Relaxed point defects in LuAlS2Se (R3m)

Each is one defect in a periodic cell, named by the atoms that it adds and removes. Nearby atoms may have rearranged, and its site needn't be the most stable one. Unless it was free, the lattice is the bulk crystal's, which may come from another functional.

One interstitial Se atom (Al10Lu10S20Se11, charge -1, atomic moments summing to 0.7 μB), loosely relaxed in r2SCAN+rVV10:
51
Lattice="9.6383 -3.3388 0 -3.8553 2.2259 -9.1839 0 13.3552 0" pbc="T T T"
Lu -1.98 5.678 -9.165
Lu 3.793 2.203 -9.15
Lu 2.001 5.613 -8.918
S 5.991 8.161 -7.696
S -0.01 11.212 -7.697
S 3.858 11.198 -7.655
S -1.889 14.569 -7.657
S 1.806 0.933 -7.635
S -1.94 7.912 -7.552
S 1.821 8.061 -7.596
S 5.746 1.143 -7.546
S -0.17 4.569 -7.547
S 2.883 3.607 -7.063
Se 4.182 5.939 -6.963
Al 5.714 7.572 -5.546
Al 0.014 11.096 -5.491
Al 3.878 11.084 -5.453
Al -1.887 14.383 -5.462
Al 2.013 1.122 -5.435
Al 0.052 4.422 -5.363
Al 1.996 7.716 -5.421
Al 5.817 1.07 -5.344
Al -1.893 7.774 -5.337
Al 3.869 4.361 -5.138
Se 7.701 8.809 -4.498
Se 1.947 12.194 -4.459
Se 5.831 -1.204 -4.428
Se 0.039 2.161 -4.42
Se 0.062 8.895 -4.412
Se 3.912 8.853 -4.443
Se 7.741 2.185 -4.344
Se 3.915 2.045 -4.186
Se 5.927 5.487 -4.152
Se 1.873 5.561 -4.22
S 3.939 11.307 -1.453
S 7.731 -2.158 -1.389
S 5.787 7.81 -1.425
S 1.97 7.918 -1.422
S -0.003 11.246 -1.423
S 1.917 1.244 -1.328
S 7.688 4.486 -1.265
S 5.824 1.26 -1.249
S 3.904 4.453 -1.228
S -0.107 4.605 -1.158
Lu 5.786 10.03 -0.153
Lu 2.01 10.182 -0.194
Lu 0.005 0.074 -0.053
Lu 3.847 6.745 -0.082
Lu 7.728 6.759 -0.079
Lu 3.864 0.124 -0.045
Lu 0.087 6.905 -0.02

One interstitial Se atom (Al10Lu10S20Se11, charge -3, atomic moments summing to 0.4 μB), loosely relaxed in r2SCAN+rVV10:
51
Lattice="9.6383 -3.3388 0 -3.8553 2.2259 -9.1839 0 13.3552 0" pbc="T T T"
Lu 1.995 5.627 -8.91
Lu 5.667 5.632 -8.921
Lu 3.853 8.802 -8.903
S 1.922 1.042 -7.666
S 0.014 11.19 -7.701
S -1.847 14.514 -7.668
S 5.785 1.046 -7.641
S 3.794 3.919 -7.586
S 1.456 8.055 -7.593
S 6.247 8.086 -7.613
S 3.868 11.171 -7.551
S -0.037 4.447 -7.538
S -1.982 7.79 -7.544
Se 3.871 6.687 -6.675
Al 1.969 1.115 -5.468
Al -0.03 11.109 -5.497
Al -1.91 14.407 -5.472
Al 5.765 1.128 -5.44
Al 3.884 4.569 -5.423
Al 2.036 7.731 -5.447
Al 5.705 7.705 -5.429
Al -0.007 4.432 -5.335
Al -1.891 7.795 -5.335
Al 3.856 11.131 -5.34
Se 1.881 12.253 -4.452
Se 5.844 -1.116 -4.439
Se 0.015 2.163 -4.436
Se 3.853 2.188 -4.4
Se 7.7 2.185 -4.374
Se 0.053 8.915 -4.413
Se 7.734 8.879 -4.432
Se 1.814 5.5 -4.251
Se 5.93 5.445 -4.2
Se 3.836 9.025 -4.243
S 7.74 -2.322 -1.429
S 1.744 7.784 -1.357
S 3.977 11.236 -1.427
S 1.929 1.145 -1.34
S 5.781 1.251 -1.315
S 3.895 4.394 -1.28
S 0.015 4.558 -1.272
S 5.851 7.737 -1.308
S -0.117 11.105 -1.306
S 7.679 4.462 -1.181
Lu 7.707 -0.069 -0.202
Lu 3.753 6.725 -0.187
Lu 1.992 10.086 -0.238
Lu 3.905 0.06 -0.056
Lu 5.806 9.977 -0.075
Lu 1.914 3.375 -0.005
Lu 0.018 13.321 -0.049

One interstitial Lu atom (Al10Lu11S20Se10, charge +3), relaxed in r2SCAN+rVV10:
51
Lattice="9.6383 -3.3388 0 -3.8553 2.2259 -9.1839 0 13.3552 0" pbc="T T T"
Lu 0.036 8.871 -9.178
Lu 3.816 8.861 -9.178
Lu 2.012 12.225 -9.167
Lu 5.805 -1 -9.119
Lu 3.84 2.233 -9.147
Lu -0.002 2.327 -9.063
Lu 5.699 5.521 -9.065
Lu -1.934 5.596 -9.141
Lu -1.939 12.259 -8.488
S 1.928 7.763 -7.616
S 3.908 11.098 -7.608
S 1.917 1.073 -7.527
S 5.773 1.152 -7.506
S 3.8 4.442 -7.506
S 0.012 4.513 -7.505
S -1.902 7.835 -7.515
S 0.156 11.051 -7.511
S 5.643 7.738 -7.382
S -1.936 14.622 -7.387
Al 1.921 7.677 -5.444
Al 3.945 11.155 -5.438
Al 5.766 1.105 -5.303
Al 1.928 1.226 -5.339
Al 3.834 4.429 -5.302
Al -0.013 4.455 -5.302
Al -2.032 7.685 -5.33
Al -0.008 11.121 -5.348
Al 5.845 7.675 -5.191
Al -1.913 14.514 -5.181
Se 0.016 8.855 -4.406
Se 3.823 8.893 -4.425
Se 1.968 12.218 -4.412
Se 3.847 2.213 -4.267
Se 7.694 2.183 -4.256
Se 1.921 5.566 -4.277
Se 7.751 8.87 -4.273
Se 5.745 -1.125 -4.242
Se 0.035 2.243 -4.227
Se 5.775 5.478 -4.212
Lu 1.951 10.022 -2.556
S 7.733 -2.215 -1.313
S 1.946 1.131 -1.266
S 5.754 1.071 -1.294
S 7.739 4.45 -1.296
S -0.009 4.493 -1.255
S 3.83 4.478 -1.315
S 5.795 7.803 -1.331
S 1.886 7.951 -1.09
S 0.145 11.096 -1.117
S 3.731 11.092 -1.086
Lu 5.763 3.313 -0.038

One interstitial Lu atom (Al10Lu11S20Se10, charge +2, atomic moments summing to 0.6 μB), loosely relaxed in r2SCAN+rVV10:
51
Lattice="9.6383 -3.3388 0 -3.8553 2.2259 -9.1839 0 13.3552 0" pbc="T T T"
Lu 0.04 8.885 -9.154
Lu 3.829 8.865 -9.161
Lu 1.989 12.222 -9.15
Lu 3.85 2.232 -9.142
Lu -3.825 2.319 -9.123
Lu -0.015 2.301 -9.068
Lu 5.72 5.533 -9.051
Lu -1.943 5.593 -9.139
Lu -1.947 12.248 -8.647
S 1.93 7.762 -7.593
S 3.905 11.108 -7.6
S 1.921 1.089 -7.521
S 5.774 1.143 -7.499
S 3.804 4.441 -7.5
S 0.01 4.505 -7.51
S -1.898 7.82 -7.499
S 0.126 11.07 -7.507
S 5.675 7.752 -7.393
S -1.936 14.587 -7.404
Al 1.913 7.709 -5.419
Al 3.913 11.148 -5.422
Al 5.762 1.094 -5.3
Al 1.922 1.214 -5.326
Al 3.836 4.436 -5.298
Al -0.006 4.452 -5.309
Al -2.018 7.697 -5.308
Al 0 11.127 -5.342
Al 5.852 7.692 -5.194
Al -1.917 14.493 -5.204
Se 0.008 8.862 -4.395
Se 3.81 8.905 -4.421
Se 1.968 12.236 -4.402
Se 5.745 -1.136 -4.253
Se 3.847 2.217 -4.269
Se 7.697 2.171 -4.27
Se 1.921 5.57 -4.279
Se 7.765 8.875 -4.256
Se 0.023 2.246 -4.236
Se 5.776 5.479 -4.214
Lu 1.956 10.01 -2.529
S 7.724 -2.214 -1.289
S 1.949 1.139 -1.275
S 5.758 1.084 -1.271
S 7.745 4.444 -1.284
S -0.01 4.495 -1.253
S 3.83 4.476 -1.293
S 5.793 7.801 -1.319
S 0.077 11.124 -1.163
S 1.892 7.868 -1.133
S 3.793 11.122 -1.134
Lu 5.77 3.326 -0.021

One interstitial Al atom (Al11Lu10S20Se10, charge +3), loosely relaxed in r2SCAN+rVV10:
51
Lattice="9.6383 -3.3388 0 -3.8553 2.2259 -9.1839 0 13.3552 0" pbc="T T T"
Lu -3.754 2.302 -8.98
Lu 3.842 8.796 -8.987
Lu 1.847 12.318 -8.996
S 1.938 1.184 -7.581
S 5.771 1.184 -7.57
S -0.002 4.461 -7.622
S 3.868 4.48 -7.619
S -1.932 7.805 -7.645
S 1.862 7.782 -7.572
S 5.859 7.769 -7.608
S -0.045 11.09 -7.603
S -1.866 14.416 -7.597
S 3.859 11.138 -7.536
Al 1.94 1.114 -5.369
Al 5.773 1.143 -5.352
Al -1.912 1.25 -5.412
Al 3.831 4.414 -5.407
Al -0.003 4.469 -5.419
Al 1.906 7.745 -5.354
Al 5.661 7.679 -5.421
Al -1.937 7.769 -5.436
Al 0.131 11.021 -5.406
Al 3.878 11.11 -5.33
Se -1.919 12.216 -4.582
Se 5.799 -1.11 -4.351
Se 0.013 2.235 -4.37
Se 7.718 2.231 -4.381
Se 1.925 5.528 -4.373
Se 5.772 5.513 -4.381
Se -0.019 8.862 -4.353
Se 3.851 8.862 -4.356
Se 1.934 12.223 -4.352
Se 3.843 2.215 -4.341
Al 7.717 8.919 -2.142
S 7.716 -2.349 -1.365
S 5.807 1.11 -1.381
S -0.021 4.434 -1.382
S 3.86 4.48 -1.386
S 1.95 7.827 -1.382
S 5.904 7.886 -1.364
S -0.114 11.217 -1.356
S 1.867 1.088 -1.337
S 7.699 4.54 -1.331
S 3.893 11.121 -1.318
Lu 3.862 0.048 -0.065
Lu 1.933 3.346 -0.068
Lu 5.771 3.336 -0.065
Lu -0.009 6.667 -0.103
Lu 1.964 10.001 -0.056
Lu 7.713 0.09 -0.007
Lu 3.801 6.633 -0.045

One interstitial Al atom (Al11Lu10S20Se10, charge +2, atomic moments summing to 0.4 μB), relaxed in r2SCAN+rVV10:
51
Lattice="9.6383 -3.3388 0 -3.8553 2.2259 -9.1839 0 13.3552 0" pbc="T T T"
Lu 3.862 2.296 -9.183
Lu 5.853 -1.049 -8.97
Lu 3.848 8.827 -9.016
Lu 1.835 12.309 -9.023
S 1.931 1.171 -7.579
S 5.776 1.185 -7.553
S -0.002 4.465 -7.615
S 3.867 4.475 -7.613
S -1.921 7.811 -7.634
S 1.876 7.8 -7.571
S 5.848 7.769 -7.618
S -0.053 11.102 -7.625
S -1.866 14.424 -7.604
S 3.845 11.14 -7.532
Al 1.94 1.101 -5.369
Al -1.91 1.227 -5.419
Al 3.834 4.417 -5.402
Al -0.003 4.457 -5.413
Al 1.912 7.741 -5.353
Al 5.659 7.678 -5.434
Al -1.936 7.77 -5.426
Al 0.129 11.017 -5.423
Al 5.779 1.137 -5.338
Al 3.889 11.101 -5.324
Se -1.927 12.206 -4.601
Se 0.009 2.226 -4.369
Se 7.726 2.226 -4.368
Se 1.923 5.514 -4.369
Se 5.771 5.511 -4.372
Se -0.013 8.856 -4.351
Se 1.943 12.213 -4.357
Se 5.814 -1.119 -4.345
Se 3.842 2.21 -4.341
Se 3.856 8.85 -4.348
Al 7.707 8.94 -2.142
S 7.719 -2.326 -1.358
S 5.809 1.117 -1.369
S -0.021 4.435 -1.372
S 3.86 4.475 -1.375
S 1.942 7.827 -1.384
S 5.893 7.882 -1.384
S -0.112 11.238 -1.4
S 1.863 1.093 -1.316
S 7.708 4.533 -1.333
S 3.878 11.141 -1.331
Lu 3.864 0.045 -0.061
Lu 5.784 3.346 -0.056
Lu 1.933 3.353 -0.055
Lu 0.003 6.672 -0.091
Lu 1.937 10.012 -0.064
Lu 3.823 6.647 -0.048

S in place of one Lu atom (Al10Lu9S21Se10, charge +1), loosely relaxed in r2SCAN+rVV10:
50
Lattice="9.6383 -3.3388 0 -3.8553 2.2259 -9.1839 0 13.3552 0" pbc="T T T"
Lu 0.005 2.176 -9.119
Lu 3.892 2.263 -9.129
Lu -2.008 5.595 -9.096
Lu 3.795 8.943 -9.125
Lu 1.961 12.178 -9.133
Lu -1.875 12.296 -9.137
S 1.953 1.095 -7.598
S 5.753 1.147 -7.564
S -0.004 4.459 -7.617
S 3.83 4.495 -7.615
S -1.942 7.842 -7.613
S 1.872 7.779 -7.634
S 5.787 7.821 -7.619
S 0.004 11.093 -7.617
S 3.844 11.118 -7.574
S -1.894 14.461 -7.593
Al 1.925 1.092 -5.391
Al 5.775 1.098 -5.387
Al -0.019 4.445 -5.411
Al 3.831 4.437 -5.407
Al -1.949 7.78 -5.406
Al 1.909 7.781 -5.425
Al 5.762 7.781 -5.412
Al -0.011 11.118 -5.411
Al 3.858 11.102 -5.398
Al -1.924 14.447 -5.421
Se 5.797 -1.146 -4.371
Se 0.001 2.216 -4.401
Se 3.834 2.21 -4.37
Se 7.707 2.217 -4.38
Se 5.76 5.548 -4.403
Se 1.907 5.555 -4.404
Se -0.015 8.894 -4.396
Se 3.836 8.866 -4.386
Se 7.697 8.872 -4.4
Se 1.917 12.215 -4.386
S 3.753 4.393 -1.356
S 5.787 7.806 -1.352
S 1.884 7.907 -1.361
S 7.997 -2.366 -1.327
S 1.66 0.98 -1.306
S 5.767 1.045 -1.323
S -0.018 4.469 -1.322
S 7.69 4.552 -1.348
S 3.928 11.129 -1.304
S 0.002 11.465 -1.323
S 0.008 13.369 -0.403
Lu 5.751 3.335 -0.091
Lu 9.61 3.397 -0.061
Lu 3.805 6.673 -0.112

S in place of one Lu atom (Al10Lu9S21Se10, charge -3), loosely relaxed in r2SCAN+rVV10:
50
Lattice="9.6383 -3.3388 0 -3.8553 2.2259 -9.1839 0 13.3552 0" pbc="T T T"
Lu 0.058 8.939 -9.152
S 1.958 1.121 -7.585
S 0.039 4.44 -7.558
S 3.885 4.383 -7.603
S 1.972 7.74 -7.564
S -1.861 7.794 -7.57
S 0.047 11.163 -7.579
S -1.929 14.471 -7.578
S 5.905 1.296 -7.502
S 5.793 7.734 -7.539
S 3.698 10.947 -7.445
Al 1.953 1.083 -5.395
Al 5.795 1.185 -5.386
Al 0.014 4.421 -5.375
Al 3.884 4.402 -5.421
Al -1.881 7.746 -5.388
Al 1.965 7.764 -5.384
Al 5.791 7.763 -5.354
Al 0.019 11.118 -5.397
Al -1.942 14.453 -5.43
Al 3.769 11.069 -5.327
Se 5.718 -1.087 -4.48
Se 0.015 2.194 -4.379
Se 1.965 5.522 -4.373
Se 5.81 5.504 -4.368
Se 0.038 8.87 -4.362
Se 7.719 8.868 -4.363
Se 3.853 2.225 -4.324
Se 7.766 2.21 -4.298
Se 3.869 8.825 -4.271
Se 1.886 12.244 -4.293
S 7.16 -1.922 -1.985
S 2.106 1.214 -1.442
S 0.028 10.912 -1.434
S 5.814 1.118 -1.265
S 0.039 4.44 -1.342
S 7.737 4.426 -1.284
S 3.917 4.51 -1.283
S 1.968 7.763 -1.268
S 5.825 7.797 -1.325
S 3.839 11.101 -1.302
S 8.451 -2.695 -0.562
Lu 7.799 -0.193 -0.08
Lu 3.771 0 -0.054
Lu 1.963 3.259 -0.053
Lu 5.95 10.052 -0.054
Lu 5.811 3.311 -0.002
Lu 0.028 6.64 -0.007
Lu 7.81 6.734 -0.025
Lu 1.883 10.085 -0.007

S in place of one Lu atom (Al10Lu9S21Se10, charge -5), loosely relaxed in r2SCAN+rVV10:
50
Lattice="9.6383 -3.3388 0 -3.8553 2.2259 -9.1839 0 13.3552 0" pbc="T T T"
Lu -3.823 8.876 -9.161
Lu 0.091 8.96 -9.151
Lu 3.961 8.969 -9.159
Lu 1.945 5.553 -9.13
Lu -1.964 12.306 -9.133
S 1.972 1.121 -7.595
S 0.013 4.428 -7.557
S 3.886 4.379 -7.605
S -1.849 7.802 -7.566
S 1.956 7.769 -7.557
S 0.087 11.163 -7.593
S -1.892 14.477 -7.572
S 5.891 1.359 -7.508
S 5.795 7.72 -7.512
S 3.874 11.045 -7.502
Al 1.905 8.512 -5.471
Al 5.775 1.036 -5.4
Al 1.944 1.126 -5.391
Al 0.061 4.438 -5.354
Al 3.789 4.436 -5.406
Al -1.951 7.661 -5.381
Al 0.483 10.823 -5.429
Al 3.26 10.778 -5.443
Al -1.987 14.396 -5.405
Al 5.894 7.75 -5.31
Se 5.628 -1.197 -4.591
Se -1.769 12.135 -4.475
Se -0.007 2.203 -4.409
Se 3.871 2.226 -4.377
Se 5.776 5.456 -4.397
Se 1.938 5.574 -4.444
Se 7.717 2.12 -4.335
Se -0.176 8.732 -4.216
Se 4.005 8.743 -4.211
Se 1.906 12.409 -4.207
S 7.126 -1.883 -2.02
S 2.115 1.228 -1.414
S 0.045 10.912 -1.379
S 0.035 4.459 -1.335
S 3.923 4.514 -1.269
S 5.863 7.789 -1.336
S 3.837 11.085 -1.269
S 5.804 1.15 -1.245
S 7.726 4.421 -1.235
S 1.972 7.769 -1.237
S 8.456 -2.653 -0.627
Lu 7.789 -0.179 -0.093
Lu 5.98 10.039 -0.059
Lu 3.773 -0.008 -0.042
Lu 1.961 3.277 -0.042

S in place of one Lu atom (Al10Lu9S21Se10, charge -2, atomic moments summing to 0.7 μB), loosely relaxed in r2SCAN+rVV10:
50
Lattice="9.6383 -3.3388 0 -3.8553 2.2259 -9.1839 0 13.3552 0" pbc="T T T"
Lu 0.022 8.948 -9.18
Lu 3.881 8.966 -9.166
Lu -1.979 12.363 -9.18
S 1.987 1.105 -7.581
S 0.05 4.439 -7.585
S 3.88 4.411 -7.599
S 1.927 7.734 -7.572
S -1.874 7.793 -7.589
S 5.778 7.761 -7.553
S 0 11.183 -7.587
S -1.958 14.536 -7.627
S 5.895 1.234 -7.537
S 3.628 10.918 -7.375
Al -1.922 14.447 -5.486
Al 1.972 1.07 -5.38
Al 5.807 1.146 -5.401
Al 0.028 4.405 -5.397
Al 3.893 4.396 -5.406
Al -1.881 7.747 -5.402
Al 1.966 7.754 -5.384
Al 5.793 7.762 -5.364
Al 0.026 11.121 -5.4
Al 3.778 11.048 -5.257
Se 5.763 -1.116 -4.46
Se 0.013 2.175 -4.394
Se 1.963 5.51 -4.376
Se 5.821 5.506 -4.375
Se 0.036 8.877 -4.374
Se 7.72 8.889 -4.384
Se 3.88 2.207 -4.331
Se 7.773 2.198 -4.337
Se 3.872 8.791 -4.256
Se 1.879 12.239 -4.269
S 7.253 -1.941 -1.856
S 2.122 1.217 -1.466
S -0.05 11.098 -1.388
S 5.877 1.093 -1.274
S 0.035 4.452 -1.342
S 3.907 4.518 -1.307
S 7.746 4.476 -1.287
S 1.93 7.839 -1.276
S 5.798 7.805 -1.334
S 3.859 11.092 -1.297
S 8.512 10.41 -0.6
Lu 3.794 0.011 -0.076
Lu 1.968 3.257 -0.069
Lu 7.833 -0.12 -0.01
Lu 5.811 3.322 -0.031
Lu 0.025 6.663 -0.009
Lu 5.923 10.01 -0.004

S in place of one Al atom (Al9Lu10S21Se10, charge +1), relaxed in r2SCAN+rVV10:
50
Lattice="9.6383 -3.3388 0 -3.8553 2.2259 -9.1839 0 13.3552 0" pbc="T T T"
Lu 5.765 -1.1 -9.18
S 5.747 1.148 -7.589
S 1.903 1.151 -7.603
S 0.009 4.425 -7.587
S 3.87 4.431 -7.595
S -1.917 7.805 -7.587
S 1.94 7.8 -7.589
S 5.797 7.807 -7.588
S 3.829 11.148 -7.587
S 0.042 11.152 -7.585
S -1.89 14.497 -7.589
S 1.911 1.111 -5.62
Al 5.79 1.104 -5.384
Al -0.01 4.455 -5.38
Al 3.893 4.453 -5.386
Al -1.929 7.766 -5.386
Al 1.932 7.76 -5.387
Al 5.798 7.774 -5.385
Al 0.009 11.063 -5.374
Al 3.833 11.063 -5.377
Al -1.966 14.449 -5.386
Se 5.755 -1.14 -4.384
Se 7.706 2.206 -4.363
Se 1.943 5.532 -4.383
Se 5.809 5.556 -4.369
Se -0.005 8.841 -4.363
Se 3.867 8.843 -4.364
Se 7.724 8.879 -4.382
Se -0.074 2.241 -4.324
Se 3.947 2.267 -4.298
Se 1.919 12.06 -4.274
S 1.865 1.171 -1.366
S 0.045 4.497 -1.385
S 5.791 7.76 -1.377
S 7.696 -2.186 -1.316
S 5.773 1.125 -1.331
S 3.866 4.457 -1.34
S 7.717 4.459 -1.335
S 1.948 7.822 -1.334
S 0.014 11.162 -1.325
S 3.874 11.163 -1.319
Lu 3.76 0.073 -0.109
Lu 7.786 0.08 -0.102
Lu 5.779 9.929 -0.094
Lu 1.939 3.373 -0.007
Lu 5.793 3.36 -0.006
Lu 0.021 6.717 -0.027
Lu 3.855 6.676 -0.02
Lu 7.726 6.673 -0.027
Lu 1.935 10.03 -0.007

Se in place of one Lu atom (Al10Lu9S20Se11, charge +1), loosely relaxed in r2SCAN+rVV10:
50
Lattice="9.6383 -3.3388 0 -3.8553 2.2259 -9.1839 0 13.3552 0" pbc="T T T"
Lu -1.876 12.288 -9.152
Lu 0.03 2.196 -9.128
Lu 3.893 2.266 -9.135
Lu -1.975 5.604 -9.118
Lu 3.805 8.934 -9.121
Lu 1.945 12.21 -9.148
S 1.967 1.102 -7.585
S 5.775 1.158 -7.563
S 0.005 4.457 -7.6
S 3.855 4.488 -7.598
S -1.923 7.84 -7.602
S 1.884 7.787 -7.607
S 5.8 7.828 -7.602
S 0.012 11.109 -7.604
S 3.832 11.127 -7.574
S -1.876 14.463 -7.593
Al 1.932 1.079 -5.381
Al 5.784 1.085 -5.377
Al -0.014 4.433 -5.395
Al 3.84 4.426 -5.39
Al -1.944 7.768 -5.395
Al 1.915 7.772 -5.4
Al 5.769 7.772 -5.397
Al -0.002 11.106 -5.401
Al 3.859 11.094 -5.389
Al -1.928 14.441 -5.412
Se 5.795 -1.157 -4.359
Se 0.003 2.196 -4.394
Se 3.843 2.192 -4.358
Se 7.709 2.204 -4.364
Se 1.913 5.54 -4.384
Se 5.769 5.54 -4.386
Se -0.014 8.884 -4.378
Se 3.845 8.864 -4.371
Se 7.709 8.87 -4.393
Se 1.924 12.205 -4.372
S 7.911 -2.309 -1.36
S 1.905 7.889 -1.358
S 1.764 1.03 -1.338
S 5.786 1.071 -1.317
S 3.795 4.408 -1.341
S -0.005 4.473 -1.314
S 7.704 4.537 -1.333
S 5.801 7.815 -1.337
S 3.915 11.143 -1.315
S 0.002 11.364 -1.348
Se 0.011 13.373 -0.319
Lu 5.775 3.344 -0.055
Lu 3.828 6.686 -0.093
Lu -0.007 6.739 -0.045

Se in place of one Lu atom (Al10Lu9S20Se11, charge -3), relaxed in r2SCAN+rVV10:
50
Lattice="9.6383 -3.3388 0 -3.8553 2.2259 -9.1839 0 13.3552 0" pbc="T T T"
Lu 1.952 5.546 -9.162
Lu -3.826 8.875 -9.178
Lu -1.966 12.304 -9.172
Lu 0.068 8.943 -9.134
S 1.972 1.115 -7.566
S 3.88 4.404 -7.586
S -1.852 7.816 -7.555
S 0.049 11.169 -7.562
S -1.943 14.485 -7.582
S 0.033 4.44 -7.533
S 1.977 7.745 -7.545
S 5.794 7.737 -7.525
S 5.902 1.4 -7.448
S 3.675 10.93 -7.423
Al 1.952 1.069 -5.375
Al 3.884 4.394 -5.403
Al -1.882 7.729 -5.374
Al 1.962 7.75 -5.365
Al 0.011 11.108 -5.38
Al -1.951 14.445 -5.433
Al 5.786 1.176 -5.346
Al 0.006 4.407 -5.349
Al 5.787 7.751 -5.34
Al 3.747 11.052 -5.306
Se 5.703 -1.101 -4.485
Se 0.003 2.172 -4.365
Se 1.959 5.508 -4.355
Se 5.812 5.492 -4.353
Se 7.711 8.867 -4.351
Se 3.84 2.224 -4.298
Se 7.765 2.2 -4.268
Se 3.865 8.81 -4.253
Se 0.036 8.86 -4.348
Se 1.874 12.233 -4.268
S 7.119 -1.876 -1.96
S 2.159 1.236 -1.429
S 0.042 10.86 -1.442
S 0.043 4.447 -1.326
S 7.731 4.425 -1.268
S 3.918 4.516 -1.266
S 5.829 7.797 -1.315
S 3.837 11.104 -1.282
S 5.823 1.132 -1.246
S 1.979 7.759 -1.246
Se 8.6 -2.761 -0.59
Lu 7.803 -0.169 -0.053
Lu 3.793 0.004 -0.035
Lu 1.968 3.274 -0.031
Lu 7.813 6.733 -0.015
Lu 5.951 10.052 -0.044

Se in place of one Lu atom (Al10Lu9S20Se11, charge -2, atomic moments summing to 0.7 μB), relaxed in r2SCAN+rVV10:
50
Lattice="9.6383 -3.3388 0 -3.8553 2.2259 -9.1839 0 13.3552 0" pbc="T T T"
Lu -0.051 2.253 -9.18
Lu 1.935 5.606 -9.176
Lu 3.903 2.256 -9.135
Lu 0.049 8.934 -9.141
Lu -1.844 12.296 -9.086
S 5.79 1.09 -7.625
S -1.912 7.807 -7.572
S 2.007 7.824 -7.57
S -1.922 14.487 -7.567
S 1.959 1.148 -7.535
S 0.018 4.484 -7.544
S 3.876 4.511 -7.545
S 5.802 7.815 -7.541
S 0.083 11.144 -7.532
S 3.821 11.136 -7.475
Al 5.75 1.098 -5.474
Al -0.022 4.42 -5.357
Al 3.851 4.421 -5.357
Al -1.937 7.739 -5.39
Al 1.942 7.759 -5.387
Al 5.754 7.776 -5.353
Al -1.959 14.458 -5.412
Al 1.911 1.097 -5.341
Al -0.002 11.11 -5.342
Al 3.782 11.108 -5.327
Se 5.74 -1.108 -4.385
Se 7.677 2.184 -4.357
Se -0.003 8.831 -4.385
Se 7.68 8.871 -4.366
Se -0.029 2.203 -4.333
Se 3.862 2.204 -4.344
Se 1.92 5.534 -4.344
Se 5.787 5.527 -4.348
Se 3.833 8.853 -4.293
Se 1.872 12.242 -4.267
S 7.46 -1.91 -1.567
S 0.156 10.693 -1.578
S 2.082 1.215 -1.398
S 0.01 4.523 -1.304
S 3.864 4.508 -1.272
S 7.712 4.522 -1.26
S 5.81 7.827 -1.297
S 3.906 11.126 -1.253
Se -0.523 12.969 -1.294
S 5.801 1.164 -1.245
S 1.986 7.818 -1.245
Lu 1.9 3.289 -0.013
Lu 0.016 6.732 -0.001
Lu 7.83 6.846 -0.001
Lu 5.965 10.07 -0.001

Lu in place of one S atom (Al10Lu11S19Se10, charge +1), loosely relaxed in r2SCAN+rVV10:
50
Lattice="9.6383 -3.3388 0 -3.8553 2.2259 -9.1839 0 13.3552 0" pbc="T T T"
Lu -0.017 8.905 -9.155
Lu -3.824 2.252 -9.149
Lu -1.944 5.506 -8.636
S 1.849 1.097 -7.702
S 3.889 4.412 -7.63
S 1.933 7.75 -7.585
S 5.77 7.783 -7.591
S 0.02 11.142 -7.608
S 3.865 11.144 -7.62
S -1.909 14.471 -7.579
S 0.148 4.358 -7.528
S -1.929 7.883 -7.464
S 5.66 1.051 -7.429
Al 1.883 1.047 -5.52
Al 3.872 4.425 -5.437
Al 5.766 7.702 -5.389
Al 1.932 7.799 -5.378
Al -0.018 11.075 -5.409
Al 3.843 11.091 -5.411
Al -2.038 14.331 -5.373
Al 0.066 4.404 -5.345
Al -1.905 7.76 -5.263
Al 5.855 1.006 -5.209
Se 3.737 2.189 -4.46
Se -0.011 2.112 -4.449
Se 1.995 5.523 -4.364
Se 7.688 8.765 -4.363
Se 3.858 8.863 -4.38
Se 1.909 12.223 -4.418
Se 5.755 -1.257 -4.3
Se 7.819 2.161 -4.305
Se 5.747 5.485 -4.319
Se 0.039 8.883 -4.32
Lu 1.935 2.956 -2.42
S 7.778 -2.231 -1.353
S 5.756 1.108 -1.384
S 5.751 7.746 -1.358
S 3.815 11.169 -1.372
S 7.735 4.432 -1.344
S 1.939 7.777 -1.334
S 0.004 11.191 -1.319
S 0.116 4.346 -1.206
S 3.742 4.359 -1.192
Lu 3.789 0.029 -0.072
Lu 5.769 9.992 -0.111
Lu 7.677 -0.043 -0.013
Lu 5.822 3.303 -0.03
Lu 0.03 6.691 -0.003
Lu 7.703 6.673 -0.045
Lu 1.915 10.021 -0.031

Lu in place of one S atom (Al10Lu11S19Se10, charge +3), loosely relaxed in r2SCAN+rVV10:
50
Lattice="9.6383 -3.3388 0 -3.8553 2.2259 -9.1839 0 13.3552 0" pbc="T T T"
Lu -1.918 5.58 -9.129
Lu 5.776 -1.104 -8.37
S 1.945 1.134 -7.734
S 0.049 11.131 -7.671
S 0.012 4.436 -7.583
S 3.87 4.498 -7.608
S -1.891 7.799 -7.612
S 1.927 7.801 -7.622
S 5.836 7.837 -7.603
S -1.723 14.394 -7.501
S 5.766 1.309 -7.427
S 3.663 11.069 -7.441
Al 2.034 1.172 -5.564
Al -0.031 11.083 -5.482
Al 3.863 4.487 -5.403
Al 0.027 4.575 -5.385
Al -1.912 7.811 -5.399
Al 1.936 7.804 -5.416
Al 5.767 7.756 -5.398
Al -1.873 14.41 -5.319
Al 5.825 1.188 -5.221
Al 3.909 11.041 -5.242
Se 1.909 12.3 -4.488
Se 5.845 -1.132 -4.361
Se 0.101 2.22 -4.447
Se 1.954 5.593 -4.36
Se 5.797 5.551 -4.369
Se 0.024 8.928 -4.382
Se 3.817 2.25 -4.338
Se 7.774 2.273 -4.286
Se 3.869 8.834 -4.301
Se 7.752 8.854 -4.347
Lu 0.565 0.317 -2.285
S 5.772 1.125 -1.388
S 0.072 4.427 -1.36
S 3.812 4.397 -1.356
S 7.734 4.509 -1.352
S 1.932 7.842 -1.392
S 5.833 7.812 -1.384
S 3.861 11.222 -1.411
S 8.007 -2.268 -1.154
S 0.054 11.424 -1.138
Lu 5.794 3.364 -0.054
Lu 0.026 6.707 -0.057
Lu 3.86 6.669 -0.109
Lu 5.774 10.013 -0.105
Lu 3.853 0.053 -0.045
Lu 7.743 0.119 -0.04
Lu 7.692 6.676 -0.002
Lu 1.993 10.005 -0.049
